Relaxed surfaces of RbCuIn6 (P4/mmm)

Miller indices refer to the conventional cell with roughly a = 4.9 Å, c = 9.3 Å. A slab's termination, or an adsorbate's site, needn't be the most stable one. Unless it was free, the lattice is the bulk crystal's, which may come from another functional.

A (100) slab (2 Cu, 12 In and 2 Rb atoms), relaxed in RPBE with the first 8 atoms held:
16
Lattice="5.0303 0 0 0 9.4749 0 0 0 23.4454" pbc="T T F"
In 2.515 1.505 10.465
In 0 3.23 10.465
In 0 6.245 10.465
In 2.515 7.97 10.465
Rb 0 0 12.98
In 2.515 3.23 12.98
Cu 0 4.737 12.98
In 2.515 6.245 12.98
Rb 0 0 7.632
In 2.515 3.257 7.948
In 2.515 6.218 7.948
Cu 0 4.737 8.176
In 0 3.244 15.412
In 0 6.231 15.412
In 2.515 1.533 15.653
In 2.515 7.942 15.653

A (100) slab (2 Cu, 12 In and 2 Rb atoms), relaxed in RPBE with the first 8 atoms held:
16
Lattice="5.0303 0 0 0 9.4749 0 0 0 23.4454" pbc="T T F"
Rb 0 0 6.382
In 2.515 3.257 6.698
In 2.515 6.218 6.698
Cu 0 4.737 6.926
In 2.515 1.505 9.215
In 0 3.23 9.215
In 0 6.245 9.215
In 2.515 7.97 9.215
Cu 0 4.737 11.641
Rb 0 0 11.799
In 2.515 3.236 11.766
In 2.515 6.239 11.766
In 0 3.253 14.144
In 0 6.222 14.144
In 2.515 1.539 14.444
In 2.515 7.936 14.444

A (100) slab (2 Cu, 12 In and 2 Rb atoms), relaxed in RPBE with the first 8 atoms held:
16
Lattice="5.0303 0 0 0 9.4749 0 0 0 23.4454" pbc="T T F"
In 2.515 1.533 6.542
In 2.515 7.942 6.542
In 0 3.244 6.783
In 0 6.231 6.783
Rb 0 0 9.215
In 2.515 3.23 9.215
Cu 0 4.737 9.215
In 2.515 6.245 9.215
In 0 3.215 11.647
In 0 6.259 11.647
In 2.515 1.485 11.821
In 2.515 7.99 11.821
Cu 0 4.737 13.948
In 2.515 3.27 14.251
In 2.515 6.205 14.251
Rb 0 0 14.599

A (100) slab with H added as an adsorbate (4 Cu, 1 H, 24 In and 4 Rb atoms), relaxed in RPBE with the first 16 atoms held:
33
Lattice="-10.0605 0 0 -5.0303 -9.4749 0 0 0 23.4454" pbc="T T F"
Rb -5.03 0 6.382
Rb 0 0 6.382
In -12.576 -6.218 6.698
In -7.545 -6.218 6.698
In -7.545 -3.257 6.698
In -2.515 -3.257 6.698
Cu -10.061 -4.737 6.926
Cu -5.03 -4.737 6.926
In -12.576 -7.97 9.215
In -7.545 -7.97 9.215
In -10.061 -6.245 9.215
In -5.03 -6.245 9.215
In -10.061 -3.23 9.215
In -5.03 -3.23 9.215
In -7.545 -1.505 9.215
In -2.515 -1.505 9.215
Cu -10.061 -4.737 11.637
Cu -5.03 -4.737 11.637
In -7.545 -6.259 11.708
In -12.576 -6.213 11.711
In -7.545 -3.262 11.711
In -2.515 -3.216 11.708
Rb -9.95 0 11.915
Rb -5.14 0 11.915
In -9.925 -6.189 14.155
In -5.166 -6.189 14.155
In -10.196 -3.286 14.155
In -4.895 -3.286 14.155
H -7.545 0 14.246
In -7.545 -7.962 14.461
In -2.515 -1.513 14.461
In -12.576 -7.476 14.632
In -7.545 -1.999 14.632

A (100) slab with H added as an adsorbate (4 Cu, 1 H, 24 In and 4 Rb atoms), relaxed in RPBE with the first 16 atoms held:
33
Lattice="-10.0605 0 0 -5.0303 -9.4749 0 0 0 23.4454" pbc="T T F"
In -12.576 -7.942 6.542
In -7.545 -7.942 6.542
In -7.545 -1.533 6.542
In -2.515 -1.533 6.542
In -10.061 -6.231 6.783
In -5.03 -6.231 6.783
In -10.061 -3.244 6.783
In -5.03 -3.244 6.783
In -12.576 -6.245 9.215
In -7.545 -6.245 9.215
Cu -10.061 -4.737 9.215
Cu -5.03 -4.737 9.215
In -7.545 -3.23 9.215
In -2.515 -3.23 9.215
Rb -5.03 0 9.215
Rb 0 0 9.215
In -9.901 -6.395 11.415
In -9.895 -3.227 11.549
In -5.117 -6.279 11.561
In -7.429 -8.245 11.824
In -5.114 -3.234 11.76
In -2.433 -1.76 11.996
In -7.516 -1.332 11.991
In -12.507 -7.746 12.081
Cu -10.233 -4.961 13.735
In -2.882 -5.107 13.819
In -7.897 -6.279 14.017
Cu -5.588 -4.857 14.026
In -7.947 -3.277 14.323
In -11.209 -2.62 14.723
Rb -4.821 -0.409 14.671
Rb -4.852 -8.492 14.993
H -4.535 -5.324 15.182

A (100) slab with H added as an adsorbate (4 Cu, 1 H, 24 In and 4 Rb atoms), relaxed in RPBE with the first 16 atoms held:
33
Lattice="-10.0605 0 0 -5.0303 -9.4749 0 0 0 23.4454" pbc="T T F"
In -12.576 -7.942 6.542
In -7.545 -7.942 6.542
In -7.545 -1.533 6.542
In -2.515 -1.533 6.542
In -10.061 -6.231 6.783
In -5.03 -6.231 6.783
In -10.061 -3.244 6.783
In -5.03 -3.244 6.783
In -12.576 -6.245 9.215
In -7.545 -6.245 9.215
Cu -10.061 -4.737 9.215
Cu -5.03 -4.737 9.215
In -7.545 -3.23 9.215
In -2.515 -3.23 9.215
Rb -5.03 0 9.215
Rb 0 0 9.215
In -10.061 -6.361 11.474
In -5.03 -6.35 11.47
In -10.061 -3.208 11.58
In -12.586 -8.085 11.875
In -7.535 -8.085 11.875
In -7.504 -1.597 11.917
In -2.557 -1.597 11.917
In -5.03 -3.361 12.093
Cu -10.061 -4.821 13.792
In -12.53 -5.816 13.856
In -7.591 -5.816 13.856
Cu -5.03 -5.233 14.094
In -8.284 -2.903 14.604
In -1.776 -2.903 14.604
Rb -5.03 -0.075 14.605
Rb -5.03 -8.806 14.89
H -5.03 -5.94 15.49

A (100) slab (4 Cu, 24 In and 4 Rb atoms), relaxed in RPBE with the first 16 atoms held:
32
Lattice="-10.0605 0 0 -5.0303 -9.4749 0 0 0 23.4454" pbc="T T F"
In -12.576 -7.942 6.542
In -7.545 -7.942 6.542
In -7.545 -1.533 6.542
In -2.515 -1.533 6.542
In -10.061 -6.231 6.783
In -5.03 -6.231 6.783
In -10.061 -3.244 6.783
In -5.03 -3.244 6.783
In -12.576 -6.245 9.215
In -7.545 -6.245 9.215
Cu -10.061 -4.737 9.215
Cu -5.03 -4.737 9.215
In -7.545 -3.23 9.215
In -2.515 -3.23 9.215
Rb -5.03 0 9.215
Rb 0 0 9.215
In -9.912 -6.394 11.397
In -9.968 -3.245 11.544
In -5.114 -6.296 11.584
In -5.138 -3.173 11.594
In -7.467 -8.232 11.871
In -2.476 -1.768 12.042
In -7.562 -1.322 12.03
In -12.489 -7.697 12.21
Cu -10.375 -5.037 13.701
Cu -5.745 -4.708 13.788
In -3.058 -5.105 14.016
In -7.951 -6.294 14.105
In -8.113 -3.288 14.306
Rb -4.852 -0.558 14.749
In -11.316 -2.706 14.791
Rb -4.919 -8.646 14.95
